Relaxed crystal structures

SrNiAs2 (Cmcm), relaxed in r2SCAN:
{"group": "Cmcm", "cell": {"a": 4.417, "b": 16.338, "c": 4.423}, "sites": [["Sr", "4c", 0, 0.1054, 0.25], ["Ni", "4c", 0, 0.3121, 0.25], ["As", "4c", 0, 0.4568, 0.25], ["As", "4c", 0, 0.7491, 0.25]]}

LiNiSn2 (R3m), relaxed in r2SCAN:
{"group": "R3m", "cell": {"a": 4.214, "c": 15.266}, "sites": [["Li", "3a", 0, 0, 0], ["Ni", "3a", 0, 0, 0.1772], ["Sn", "3a", 0, 0, 0.5695], ["Sn", "3a", 0, 0, 0.7775]]}

LiNiSn2 (Fm-3m), relaxed in r2SCAN:
{"group": "Fm-3m", "cell": {"a": 6.525}, "sites": [["Ni", "4a", 0, 0, 0], ["Li", "4b", 0.5, 0.5, 0.5], ["Sn", "8c", 0.25, 0.25, 0.25]]}
